Relaxed point defects in Cs2Zn3Sn2S8 (C2)

Each is one defect in a periodic cell, named by the atoms that it adds and removes. Nearby atoms may have rearranged, and its site needn't be the most stable one. Unless it was free, the lattice is the bulk crystal's, which may come from another functional.

One S vacancy (Cs8S31Sn8Zn12, charge +2), relaxed in r2SCAN:
59
Lattice="10.9099 0 0.0039 5.4493 0 10.9123 2.7247 -12.7213 5.4562" pbc="T T T"
Zn 5.463 -0.111 0.066
S 9.388 -1.264 1.449
S 4 -1.227 1.429
Sn 5.453 -2.64 2.758
Sn 10.903 -2.639 2.755
S 4.035 -8.684 3.984
Cs 6.808 -6.294 4.114
Cs 12.251 -6.319 4.073
S 4.055 -4.065 4.107
S 9.528 -4.085 4.112
S 6.896 -1.237 4.114
S 12.34 -1.206 4.078
S 9.459 -8.59 4.205
Sn 4.962 -10.658 4.824
Zn 13.615 -2.65 5.449
Sn 10.917 -10.04 5.469
Zn 8.213 -2.667 5.468
Zn 5.456 -0.064 5.504
Zn 10.914 -0.005 5.471
S 4.082 -11.555 6.822
S 12.292 -8.614 6.829
Cs 4.057 -6.276 6.772
S 6.84 -4.064 6.826
S 12.284 -4.046 6.825
S 9.462 -1.213 6.839
S 9.591 -11.512 6.863
Cs 9.571 -6.272 6.868
S 3.992 -1.229 6.853
Zn 13.64 -10.02 8.132
Sn 5.44 -2.637 8.174
Sn 10.901 -2.612 8.193
Zn 8.627 -10.438 8.609
S 15.168 -8.649 9.302
S 6.831 -11.529 9.466
S 12.303 -11.429 9.497
S 12.352 -1.224 9.542
S 9.598 -8.651 9.59
Cs 6.843 -6.256 9.568
Cs 12.309 -6.334 9.565
S 14.983 -4.057 9.563
S 9.519 -4.029 9.575
S 6.842 -1.218 9.582
Sn 5.463 -10.057 10.839
Zn 13.607 -2.68 10.921
Zn 16.196 -0.119 10.935
Sn 11 -10.058 11
Zn 8.179 -2.649 10.951
S 6.744 -8.583 12.247
S 15.032 -11.422 12.312
S 12.33 -8.578 12.336
Cs 9.525 -6.306 12.267
Cs 14.994 -6.305 12.261
S 6.824 -4.051 12.28
S 12.265 -4.074 12.287
S 9.54 -11.445 12.382
Zn 8.013 -10.033 13.503
Zn 13.743 -9.946 13.597
S 12.434 -11.467 14.916
S 17.677 -11.458 14.929

One S vacancy (Cs8S31Sn8Zn12, charge -2), loosely relaxed in r2SCAN:
59
Lattice="10.9099 0 0.0039 5.4493 0 10.9123 2.7247 -12.7213 5.4562" pbc="T T T"
S 9.333 -1.314 1.4
S 4.145 -1.197 1.449
Sn 10.905 -2.664 2.679
Sn 5.506 -2.67 2.772
S 4.115 -8.621 4.019
S 9.674 -8.59 4.043
Cs 6.83 -6.582 4.028
S 4.013 -4.075 4.043
S 9.58 -4.146 4.009
S 12.299 -1.207 4.009
Cs 12.335 -6.36 4.08
S 6.933 -1.287 4.136
Zn 8.185 -2.848 5.422
Zn 2.723 -2.632 5.422
Zn 5.396 -0.073 5.446
Sn 10.899 -10.068 5.493
Zn 10.896 -0.044 5.473
Sn 5.224 -10.302 5.722
S 6.91 -4.379 6.518
S 6.887 -8.559 6.815
Cs 9.572 -6.374 6.792
Cs 4.134 -6.323 6.769
S 12.243 -4.055 6.772
S 3.981 -1.284 6.756
S 9.429 -1.296 6.78
S 9.566 -11.439 6.928
S 12.351 -8.65 6.852
Zn 8.139 -9.934 8.134
Sn 5.709 -2.668 8.207
Sn 10.888 -2.622 8.172
Zn 13.33 -9.803 8.564
S 6.84 -11.452 9.424
S 12.199 -11.506 9.518
S 15.046 -8.654 9.472
S 9.576 -8.63 9.543
Cs 6.82 -6.29 9.475
Cs 12.21 -6.263 9.526
S 14.872 -4.25 9.557
S 9.444 -3.97 9.556
S 12.345 -1.292 9.565
S 7.159 -0.684 10.017
Zn 13.612 -2.847 10.844
Zn 16.082 -0.289 10.789
Sn 5.491 -10.108 10.889
Sn 10.832 -10.09 10.984
Zn 8.173 -2.478 10.98
S 6.826 -8.646 12.25
S 12.322 -8.649 12.204
Cs 15.009 -6.364 12.232
S 6.858 -4.029 12.208
S 14.994 -11.458 12.304
Cs 9.517 -6.339 12.253
S 12.263 -4.155 12.31
S 9.485 -11.505 12.362
Zn 8.22 -9.989 13.685
Zn 13.684 -10.007 13.662
S 17.703 -11.436 14.966
S 12.385 -11.32 14.965
Zn 13.645 -12.66 16.332

One S vacancy (Cs8S31Sn8Zn12, charge +1, atomic moments summing to 0.7 μB), relaxed in r2SCAN:
59
Lattice="10.9099 0 0.0039 5.4493 0 10.9123 2.7247 -12.7213 5.4562" pbc="T T T"
Zn 5.478 -0.056 0.033
Zn 10.746 -0.058 0.129
S 4.027 -1.221 1.409
S 9.366 -1.308 1.457
Sn 5.454 -2.643 2.752
Sn 10.898 -2.649 2.767
S 4.026 -8.572 3.966
Cs 6.786 -6.378 4.118
Cs 12.265 -6.325 4.076
S 4.058 -4.062 4.109
S 9.517 -4.099 4.119
S 6.887 -1.244 4.126
S 12.343 -1.234 4.092
S 9.513 -8.55 4.18
Sn 10.931 -10.011 5.471
Zn 8.208 -2.674 5.472
Zn 13.614 -2.669 5.466
Zn 5.445 -0.057 5.514
Zn 10.923 -0.001 5.477
Cs 4.057 -6.35 6.751
S 6.833 -4.079 6.819
S 12.285 -4.065 6.841
S 9.465 -1.224 6.841
S 4.064 -11.52 6.861
S 9.641 -11.514 6.868
S 12.266 -8.591 6.874
Cs 9.573 -6.265 6.862
S 3.996 -1.249 6.866
Zn 13.665 -10.046 8.103
Sn 5.431 -2.668 8.19
Sn 10.913 -2.608 8.201
Zn 8.653 -10.439 8.592
S 15.144 -8.624 9.319
S 6.849 -11.518 9.455
S 12.306 -11.426 9.514
S 9.593 -8.639 9.586
Cs 6.846 -6.252 9.563
Cs 12.302 -6.344 9.567
S 14.968 -4.109 9.553
S 9.52 -4.029 9.571
S 6.791 -1.254 9.623
S 12.38 -1.258 9.56
Sn 5.461 -10.046 10.814
Zn 13.608 -2.726 10.926
Sn 11.006 -10.045 10.996
Zn 8.185 -2.646 10.958
S 6.721 -8.546 12.208
S 15.058 -11.42 12.293
S 12.363 -8.577 12.31
Cs 9.525 -6.32 12.263
Cs 14.987 -6.304 12.274
S 6.832 -4.056 12.296
S 12.26 -4.105 12.306
S 9.504 -11.387 12.362
Zn 8.025 -9.889 13.542
Zn 13.761 -9.96 13.614
S 17.691 -11.418 14.936
S 12.532 -11.362 14.977
Sn 10.208 -10.854 15.46

One Zn vacancy (Cs8S32Sn8Zn11, charge -2), relaxed in r2SCAN:
59
Lattice="10.9099 0 0.0039 5.4493 0 10.9123 2.7247 -12.7213 5.4562" pbc="T T T"
Zn 5.438 -0.085 0.041
S 9.467 -1.266 1.384
S 4.055 -1.233 1.427
Sn 10.86 -2.751 2.728
Sn 5.489 -2.569 2.711
S 12.285 -1.273 4.038
S 4.1 -8.631 4.055
S 9.533 -8.634 4.057
Cs 12.29 -6.386 4.133
Cs 6.793 -6.328 4.099
S 4.126 -4.059 4.071
S 9.442 -4.091 4.185
S 6.931 -1.235 4.155
Zn 2.733 -2.671 5.366
Sn 5.449 -10.077 5.456
Sn 10.903 -10.06 5.458
Zn 8.169 -2.67 5.54
Zn 10.905 -0.055 5.466
Zn 5.444 -0.009 5.457
S 12.369 -4.091 6.726
Cs 9.52 -6.387 6.781
Cs 4.107 -6.327 6.81
S 6.775 -4.058 6.839
S 3.963 -1.236 6.759
S 4.073 -11.476 6.863
S 9.544 -11.445 6.877
S 6.796 -8.629 6.854
S 12.277 -8.635 6.855
S 9.518 -1.274 6.882
Zn 8.171 -10.035 8.184
Zn 13.653 -10.049 8.184
Sn 10.949 -2.754 8.182
Sn 5.41 -2.57 8.2
S 9.692 -4.288 9.406
S 6.802 -11.465 9.474
S 12.281 -11.448 9.506
S 9.519 -8.614 9.527
S 15.029 -8.631 9.515
Cs 12.326 -6.395 9.539
S 14.922 -4.066 9.519
S 12.335 -1.266 9.528
S 6.843 -1.23 9.484
Cs 6.845 -6.148 9.601
Sn 5.474 -10.056 10.916
Sn 10.874 -10.057 10.905
Zn 13.623 -2.671 10.912
Zn 5.458 -0.085 10.87
Cs 9.506 -6.148 12.221
S 9.544 -11.465 12.347
S 14.983 -11.445 12.327
S 6.828 -8.613 12.295
S 12.226 -8.631 12.312
Cs 14.931 -6.394 12.29
S 12.333 -4.068 12.309
S 6.659 -4.29 12.419
Zn 8.173 -10.037 13.636
Zn 13.605 -10.047 13.643
S 12.275 -11.475 14.961
S 17.712 -11.444 14.951

One Zn vacancy (Cs8S32Sn8Zn11, charge -1, atomic moments summing to 0.6 μB), relaxed in r2SCAN:
59
Lattice="10.9099 0 0.0039 5.4493 0 10.9123 2.7247 -12.7213 5.4562" pbc="T T T"
Zn 5.436 -0.066 0.036
S 9.468 -1.253 1.373
S 4.036 -1.239 1.407
Sn 10.863 -2.716 2.729
Sn 5.487 -2.567 2.717
S 4.095 -8.634 4.056
S 9.534 -8.642 4.064
Cs 6.798 -6.353 4.1
Cs 12.281 -6.399 4.123
S 4.11 -4.05 4.068
S 12.292 -1.262 4.052
S 6.929 -1.234 4.147
S 9.453 -4.083 4.169
Zn 2.727 -2.662 5.383
Sn 5.449 -10.074 5.456
Sn 10.906 -10.068 5.46
Zn 8.178 -2.668 5.533
Zn 10.902 -0.027 5.466
S 12.358 -4.081 6.743
Cs 4.1 -6.353 6.811
Cs 9.529 -6.4 6.792
S 6.789 -4.051 6.844
S 3.972 -1.228 6.77
S 4.077 -11.48 6.864
S 9.544 -11.457 6.878
S 6.802 -8.632 6.854
S 12.276 -8.638 6.853
S 9.514 -1.265 6.874
Zn 13.647 -10.052 8.182
Zn 8.176 -10.038 8.182
Sn 10.946 -2.72 8.187
Sn 5.412 -2.568 8.195
S 9.676 -4.24 9.439
S 6.802 -11.471 9.464
S 12.271 -11.455 9.497
S 9.521 -8.627 9.537
S 15.023 -8.639 9.517
Cs 12.32 -6.411 9.536
S 14.938 -4.061 9.532
S 6.863 -1.238 9.504
S 12.341 -1.247 9.528
Cs 6.841 -6.208 9.593
Zn 8.17 -12.717 10.907
Sn 5.466 -10.067 10.913
Sn 10.882 -10.068 10.914
Zn 13.625 -2.655 10.905
Zn 5.459 -0.059 10.866
Cs 9.508 -6.208 12.229
S 14.989 -11.453 12.336
S 6.826 -8.623 12.287
S 12.234 -8.637 12.312
Cs 14.939 -6.411 12.291
S 12.322 -4.056 12.293
S 9.54 -11.476 12.355
S 6.67 -4.237 12.385
Zn 8.168 -10.039 13.638
Zn 13.608 -10.05 13.646
S 17.706 -11.455 14.943
S 12.268 -11.478 14.958

One Sn vacancy (Cs8S32Sn7Zn12, charge -4), relaxed in r2SCAN:
59
Lattice="10.9099 0 0.0039 5.4493 0 10.9123 2.7247 -12.7213 5.4562" pbc="T T T"
S 9.435 -1.304 1.314
S 4.081 -1.242 1.345
Sn 5.447 -2.671 2.721
Sn 10.876 -2.609 2.721
S 3.838 -8.309 3.837
S 9.629 -8.644 4.001
Cs 12.231 -6.294 4.117
S 4.095 -4.108 4.11
S 9.473 -4.076 4.055
S 6.867 -1.267 4.094
S 12.333 -1.295 4.127
Cs 6.752 -6.83 4.171
Sn 10.905 -10.061 5.457
Zn 2.754 -2.708 5.462
Zn 8.151 -2.705 5.457
Zn 13.678 -12.541 5.567
Cs 4.15 -6.822 6.742
Cs 9.577 -6.294 6.798
S 6.807 -4.108 6.801
S 4.038 -1.265 6.82
S 9.484 -1.288 6.785
S 9.549 -11.446 6.886
S 12.182 -8.639 6.909
S 12.336 -4.08 6.863
S 4.074 -11.477 6.977
S 7.059 -8.309 7.078
Zn 13.615 -10.169 8.115
Zn 8.186 -9.892 8.124
Sn 5.456 -2.672 8.191
Sn 10.933 -2.609 8.191
S 6.876 -11.46 9.414
S 14.889 -8.655 9.532
Cs 12.283 -6.406 9.535
S 14.972 -4.158 9.515
S 9.522 -4.038 9.536
S 12.186 -11.487 9.554
S 9.612 -8.634 9.637
Cs 6.825 -6.323 9.596
S 12.371 -1.299 9.594
S 6.824 -1.245 9.567
Sn 5.451 -10.071 10.786
Zn 8.18 -12.66 10.915
Zn 13.633 -12.68 10.907
Zn 13.627 -2.773 10.905
Zn 8.18 -2.609 10.911
Sn 10.903 -10.073 11.036
S 6.738 -8.632 12.188
Cs 9.527 -6.324 12.227
S 15.078 -11.49 12.265
S 12.372 -8.653 12.293
Cs 14.976 -6.406 12.294
S 12.291 -4.153 12.309
S 6.832 -4.036 12.286
S 9.48 -11.458 12.414
Zn 13.649 -10.174 13.7
Zn 8.164 -9.893 13.703
S 12.275 -11.466 14.847
S 17.709 -11.448 14.941
Zn 13.577 -12.533 16.26

One Sn vacancy (Cs8S32Sn7Zn12, charge -3, atomic moments summing to 0.6 μB), relaxed in r2SCAN:
59
Lattice="10.9099 0 0.0039 5.4493 0 10.9123 2.7247 -12.7213 5.4562" pbc="T T T"
S 9.446 -1.277 1.341
S 4.068 -1.249 1.351
Sn 5.455 -2.67 2.724
Sn 10.875 -2.628 2.729
S 3.873 -8.379 3.887
S 9.61 -8.658 4.012
Cs 12.243 -6.316 4.108
S 4.087 -4.09 4.11
S 9.477 -4.071 4.08
S 6.869 -1.254 4.089
S 12.332 -1.268 4.098
Cs 6.747 -6.755 4.168
Zn 13.659 -12.588 5.533
Sn 10.905 -10.075 5.458
Zn 2.757 -2.681 5.457
Zn 8.15 -2.681 5.465
Cs 4.155 -6.751 6.745
Cs 9.565 -6.316 6.806
S 6.814 -4.091 6.803
S 12.331 -4.071 6.837
S 9.486 -1.261 6.816
S 4.037 -1.249 6.824
S 4.081 -11.46 6.917
S 9.549 -11.46 6.889
S 12.199 -8.653 6.901
S 7.028 -8.379 7.027
Zn 13.61 -10.16 8.123
Zn 8.18 -9.914 8.129
Sn 5.447 -2.67 8.187
Sn 10.936 -2.626 8.188
S 6.855 -11.456 9.435
S 12.202 -11.496 9.529
S 14.898 -8.663 9.522
Cs 12.286 -6.394 9.542
S 14.961 -4.133 9.524
S 9.522 -4.047 9.533
S 9.605 -8.638 9.616
Cs 6.821 -6.339 9.574
S 12.364 -1.276 9.576
S 6.833 -1.248 9.56
Sn 5.44 -10.067 10.815
Zn 8.181 -12.664 10.913
Zn 13.63 -12.695 10.905
Zn 13.633 -2.732 10.911
Zn 8.179 -2.623 10.906
Sn 10.912 -10.068 11.007
S 6.745 -8.638 12.208
Cs 9.53 -6.34 12.249
S 15.057 -11.501 12.288
S 12.36 -8.661 12.303
Cs 14.973 -6.394 12.287
S 12.303 -4.13 12.301
S 6.832 -4.041 12.286
S 9.501 -11.454 12.393
Zn 13.652 -10.163 13.69
Zn 8.172 -9.915 13.697
S 12.269 -11.454 14.901
S 17.708 -11.46 14.936
Zn 13.596 -12.586 16.291

One interstitial S atom (Cs8S33Sn8Zn12, charge -2), loosely relaxed in r2SCAN:
61
Lattice="10.9099 0 0.0039 5.4493 0 10.9123 2.7247 -12.7213 5.4562" pbc="T T T"
S 4.014 -1.274 1.378
S 9.451 -1.281 1.38
Sn 5.451 -2.653 2.734
Sn 10.898 -2.65 2.748
S 9.448 -8.624 4.013
Cs 12.274 -6.358 4.063
Cs 6.821 -6.348 4.112
S 9.558 -4.173 4.053
S 7.01 -1.379 4.064
S 12.225 -1.155 4.118
S 4.15 -8.588 4.23
S 4.014 -3.962 4.152
Sn 10.88 -10.056 5.304
Zn 8.158 -12.705 5.488
Zn 8.169 -2.868 5.48
Zn 13.637 -2.436 5.49
Sn 5.423 -10.048 5.663
S 12.149 -8.572 6.704
S 9.609 -11.437 6.802
Cs 9.568 -6.323 6.8
Cs 4.036 -6.192 6.758
S 6.877 -4.242 6.843
S 12.327 -3.947 6.817
S 9.348 -1.355 6.813
S 4.03 -0.908 6.762
S 6.886 -8.563 6.866
S 3.987 -11.475 6.981
Zn 13.455 -9.968 8.034
Zn 8.302 -9.967 8.14
Sn 5.341 -2.677 8.098
Sn 10.873 -2.602 8.2
S 14.853 -8.398 9.089
S 7.074 -11.468 9.297
S 12.159 -11.406 9.449
S 9.599 -8.517 9.49
Cs 12.229 -6.251 9.539
S 6.834 -1.302 9.547
Cs 6.793 -6.477 9.603
S 9.502 -4.078 9.551
S 14.978 -4.166 9.661
S 12.32 -1.327 9.657
Zn 8.373 -12.695 10.747
S 14.838 -9.686 10.738
Sn 10.877 -9.987 10.904
Zn 8.145 -2.672 10.9
Zn 16.364 -0.049 10.928
Zn 13.482 -12.647 10.978
Zn 13.637 -2.787 10.967
Sn 5.962 -10.839 11.551
Cs 15.03 -6.612 12.181
S 9.639 -11.458 12.338
Cs 9.504 -6.298 12.308
S 12.266 -4.153 12.338
S 6.837 -4.071 12.301
S 7.026 -8.648 12.41
S 12.101 -8.535 12.383
S 14.588 -11.711 12.747
Zn 8.366 -9.971 13.727
Zn 13.408 -10.028 13.693
S 17.813 -11.445 14.917
S 12.13 -11.453 15.096

One interstitial S atom (Cs8S33Sn8Zn12, charge -1, atomic moments summing to 0.7 μB), loosely relaxed in r2SCAN:
61
Lattice="10.9099 0 0.0039 5.4493 0 10.9123 2.7247 -12.7213 5.4562" pbc="T T T"
Zn 5.431 -0.002 0.014
Zn 10.893 0.001 0.023
S 4.009 -1.267 1.384
S 9.46 -1.264 1.379
Sn 5.466 -2.649 2.724
Sn 10.9 -2.643 2.748
S 9.452 -8.637 3.991
Cs 6.827 -6.363 4.119
Cs 12.257 -6.333 4.089
S 9.539 -4.146 4.062
S 4.041 -4.036 4.083
S 6.985 -1.334 4.062
S 12.28 -1.202 4.122
S 4.145 -8.586 4.236
Sn 10.845 -10.063 5.332
Zn 5.581 -0.039 5.383
Zn 8.198 -2.783 5.46
Zn 13.607 -2.615 5.454
Sn 5.444 -10.059 5.616
S 12.127 -8.579 6.71
Cs 4.041 -6.184 6.726
S 9.582 -11.473 6.827
Cs 9.507 -6.345 6.81
S 12.267 -4.03 6.817
S 4.089 -1.25 6.786
S 9.389 -1.3 6.818
S 6.883 -8.626 6.897
S 6.824 -4.122 6.852
S 4.013 -11.468 6.966
Zn 13.462 -9.965 8.012
Zn 8.257 -10.054 8.196
Sn 5.451 -2.656 8.205
Sn 10.869 -2.616 8.191
S 14.828 -8.335 9.049
S 6.968 -11.533 9.411
S 12.212 -11.413 9.467
S 9.564 -8.592 9.509
Cs 12.188 -6.269 9.546
S 9.468 -4.067 9.537
Cs 6.79 -6.487 9.598
S 14.98 -4.091 9.565
S 12.318 -1.319 9.624
S 6.867 -1.238 9.551
S 14.822 -9.557 10.718
Sn 10.877 -10.031 10.921
Zn 8.15 -2.675 10.92
Zn 13.562 -12.651 10.965
Zn 13.63 -2.734 10.956
Sn 5.951 -10.592 11.545
Cs 14.995 -6.51 12.194
Cs 9.541 -6.282 12.288
S 6.807 -4.071 12.275
S 12.297 -4.13 12.317
S 9.583 -11.471 12.355
S 12.1 -8.579 12.394
S 7.056 -8.517 12.449
S 14.755 -11.724 12.7
Zn 13.478 -10.064 13.651
Zn 8.345 -9.952 13.739
S 17.784 -11.434 14.913
S 12.16 -11.471 15.049

One interstitial Cs atom (Cs9S32Sn8Zn12, charge +1), loosely relaxed in r2SCAN:
61
Lattice="10.9099 0 0.0039 5.4493 0 10.9123 2.7247 -12.7213 5.4562" pbc="T T T"
S 3.989 -1.268 1.409
S 10.114 -1.234 1.553
Sn 5.119 -2.868 2.925
Sn 11.247 -2.643 3.125
S 6.674 -1.321 3.949
S 9.558 -4.096 3.986
S 9.475 -8.692 4.075
S 3.888 -8.607 4.117
Cs 12.14 -6.471 4.129
Cs 6.761 -6.617 4.22
S 3.662 -4.092 4.345
S 12.475 -1.104 4.409
Zn 8.095 -2.703 5.166
Zn 2.894 -12.451 5.453
Sn 10.836 -10.105 5.471
Sn 5.352 -9.914 5.51
Zn 13.56 -2.612 5.815
S 6.88 -4.144 6.592
S 9.175 -1.244 6.576
S 9.421 -11.533 6.813
Cs 9.514 -6.372 6.812
S 12.169 -8.653 6.86
S 6.785 -8.584 6.909
Cs 3.966 -6.357 6.856
S 4.066 -1.132 6.923
S 4.15 -11.355 6.989
S 12.158 -4.027 6.985
Sn 5.615 -2.639 7.899
Sn 10.587 -2.531 8.04
Zn 8.133 -10.059 8.165
Zn 13.546 -9.99 8.212
S 11.746 -0.705 8.941
S 12.181 -11.477 9.428
S 6.731 -11.438 9.432
S 15.263 -4.05 9.435
S 9.502 -8.661 9.477
S 14.888 -8.543 9.495
Cs 6.821 -6.442 9.533
S 9.466 -4.099 9.507
Cs 12.178 -6.289 9.646
S 6.894 -1.346 9.575
Zn 8.114 -12.663 10.828
Sn 16.244 -10.025 10.832
Sn 10.848 -10.078 10.881
Zn 8.395 -2.698 10.927
Zn 13.489 -12.638 10.957
Zn 5.504 -2.799 10.96
Cs 12.996 -2.266 11.201
S 9.453 -11.45 12.306
S 14.923 -11.393 12.301
S 6.664 -8.664 12.304
S 12.19 -8.645 12.274
Cs 9.303 -6.646 12.293
Cs 14.861 -6.353 12.278
S 6.913 -4.069 12.346
S 11.712 -4.62 12.748
Zn 8.056 -10.063 13.616
Zn 13.525 -10.042 13.633
S 11.984 -11.324 14.909
S 17.673 -11.54 14.983
Zn 13.358 -12.572 16.254

One interstitial Zn atom (Cs8S32Sn8Zn13, charge +2), relaxed in r2SCAN:
61
Lattice="10.9099 0 0.0039 5.4493 0 10.9123 2.7247 -12.7213 5.4562" pbc="T T T"
S 9.508 -1.309 1.311
S 3.974 -1.24 1.358
Sn 5.366 -2.712 2.645
Zn 8.163 -0.011 2.708
Sn 10.956 -2.718 2.772
S 4.063 -8.673 4.051
S 9.507 -8.671 4.053
Cs 6.796 -6.387 4.076
Cs 12.265 -6.384 4.077
S 4.047 -4.086 4.083
S 9.485 -4.09 4.072
S 6.813 -1.303 4.107
S 12.347 -1.24 4.056
Sn 5.449 -10.087 5.425
Sn 10.949 -10.047 5.366
Zn 8.218 -2.735 5.509
Zn 13.618 -2.682 5.457
Zn 10.942 -0.094 5.499
S 9.48 -11.442 6.816
S 6.805 -8.664 6.823
S 12.25 -8.673 6.833
Cs 4.067 -6.367 6.794
Cs 9.516 -6.382 6.803
S 6.811 -4.094 6.791
S 12.267 -4.093 6.785
S 3.991 -1.255 6.815
S 9.449 -1.257 6.83
S 4.104 -11.507 6.868
Zn 13.692 -10.026 8.091
Zn 8.08 -10.028 8.235
Sn 5.431 -2.662 8.16
Sn 10.887 -2.687 8.167
S 6.762 -11.514 9.456
S 12.294 -11.451 9.512
S 9.522 -8.672 9.494
S 14.969 -8.665 9.504
Cs 6.796 -6.371 9.53
Cs 12.255 -6.383 9.525
S 9.505 -4.096 9.544
S 14.966 -4.097 9.534
S 6.87 -1.259 9.505
S 12.324 -1.254 9.502
Zn 13.555 -2.738 10.815
Zn 10.83 -0.084 10.831
Sn 16.328 -10.09 10.899
Zn 8.155 -2.682 10.867
Zn 8.1 -12.666 10.95
Sn 10.825 -10.048 10.957
Cs 9.504 -6.384 12.249
S 6.816 -4.087 12.238
S 14.99 -11.502 12.334
S 6.797 -8.673 12.272
S 12.258 -8.664 12.27
Cs 14.976 -6.389 12.254
S 12.286 -4.086 12.255
S 9.544 -11.52 12.355
Zn 8.156 -10.059 13.617
Zn 13.61 -10.084 13.609
S 12.239 -11.497 14.903
S 17.69 -11.524 14.894
Zn 8.219 -12.675 16.296

One interstitial Sn atom (Cs8S32Sn9Zn12, charge +4), loosely relaxed in r2SCAN:
61
Lattice="10.9099 0 0.0039 5.4493 0 10.9123 2.7247 -12.7213 5.4562" pbc="T T T"
S 9.581 -1.331 1.295
S 3.961 -1.191 1.376
Sn 5.301 -2.748 2.589
Sn 11.062 -2.745 2.87
S 4.071 -8.668 4.069
S 9.518 -8.64 4.076
Cs 6.813 -6.362 4.095
Cs 12.296 -6.372 4.1
S 4.063 -4.059 4.113
S 9.498 -4.059 4.08
S 12.405 -1.192 4.083
S 6.782 -1.33 4.163
Sn 11.033 -9.973 5.302
Sn 5.475 -10.059 5.435
Zn 13.649 -2.661 5.503
Zn 8.321 -2.78 5.618
Zn 11.02 -0.146 5.59
S 9.465 -11.387 6.794
S 6.83 -8.637 6.829
Cs 9.539 -6.373 6.825
Cs 4.091 -6.339 6.818
S 6.819 -4.067 6.803
S 12.286 -4.073 6.793
S 4.147 -11.505 6.888
S 12.265 -8.673 6.865
S 4.002 -1.232 6.856
S 9.463 -1.225 6.876
Zn 13.808 -9.946 8.041
Sn 10.908 -12.719 8.186
Sn 10.908 -2.69 8.184
Sn 5.451 -2.64 8.184
Zn 8.002 -9.938 8.333
S 6.753 -11.5 9.475
S 9.55 -8.671 9.507
S 14.985 -8.641 9.54
Cs 12.277 -6.373 9.544
Cs 6.812 -6.337 9.549
S 6.907 -1.238 9.512
S 12.347 -1.223 9.497
S 12.351 -11.388 9.58
S 9.532 -4.074 9.575
S 14.995 -4.07 9.569
Zn 13.493 -2.781 10.749
Zn 10.794 -0.138 10.784
Sn 16.336 -10.06 10.94
Zn 8.172 -2.665 10.87
Zn 8.048 -12.583 11.023
Sn 10.78 -9.974 11.069
S 6.832 -8.664 12.293
S 12.298 -8.645 12.297
Cs 9.519 -6.369 12.272
Cs 15.001 -6.363 12.274
S 6.84 -4.058 12.255
S 12.317 -4.059 12.289
S 9.567 -11.541 12.399
S 15.006 -11.48 12.374
Zn 13.63 -10.069 13.649
Zn 8.173 -10.049 13.638
S 12.249 -11.48 14.912
S 17.693 -11.542 14.883
Zn 8.302 -12.588 16.249

One interstitial Sn atom (Cs8S32Sn9Zn12, charge +2), relaxed in r2SCAN:
61
Lattice="10.9099 0 0.0039 5.4493 0 10.9123 2.7247 -12.7213 5.4562" pbc="T T T"
S 9.879 -1.484 1.024
S 3.987 -1.224 1.367
Sn 7.994 -0.287 2.541
Sn 5.302 -2.732 2.721
Sn 11.096 -2.745 2.739
S 9.522 -8.587 3.945
S 4.062 -8.625 4.028
S 9.522 -4.03 4.026
Cs 12.257 -6.379 4.057
Cs 6.812 -6.344 4.064
S 3.967 -4.146 4.101
S 12.406 -1.235 4.069
S 6.544 -1.515 4.483
Sn 10.951 -9.965 5.274
Sn 5.463 -10.026 5.394
Zn 13.633 -2.689 5.505
Zn 10.96 -0.109 5.489
Zn 8.261 -2.8 5.588
S 9.307 -11.176 6.638
S 4.137 -11.468 6.827
S 12.247 -8.658 6.808
S 6.754 -8.567 6.811
Cs 4.049 -6.363 6.783
Cs 9.529 -6.388 6.782
S 6.846 -4.181 6.846
S 12.259 -4.102 6.788
S 9.481 -1.261 6.837
S 3.905 -1.268 6.956
Zn 13.699 -10.009 8.058
Zn 8.007 -9.923 8.245
Sn 5.46 -2.694 8.156
Sn 10.921 -2.681 8.183
S 6.992 -1.275 9.383
S 6.754 -11.473 9.468
S 12.301 -11.451 9.502
S 9.528 -8.652 9.483
S 14.947 -8.647 9.495
Cs 6.813 -6.372 9.542
Cs 12.26 -6.374 9.523
S 14.97 -4.15 9.491
S 9.55 -4.099 9.55
S 12.334 -1.236 9.532
Zn 13.605 -2.76 10.779
Zn 10.794 -0.054 10.792
Sn 16.302 -10.054 10.9
Sn 10.815 -10.048 10.942
Zn 8.192 -2.686 10.855
Zn 7.955 -12.636 11.067
S 12.255 -8.661 12.245
S 6.797 -8.636 12.244
Cs 9.551 -6.391 12.242
Cs 14.979 -6.331 12.221
S 6.938 -4.157 12.232
S 14.985 -11.491 12.329
S 12.311 -4.004 12.314
S 9.519 -11.501 12.351
Zn 13.603 -10.058 13.591
Zn 8.162 -10.007 13.587
S 12.199 -11.469 14.854
S 17.716 -11.486 14.865
Zn 8.381 -12.622 16.149
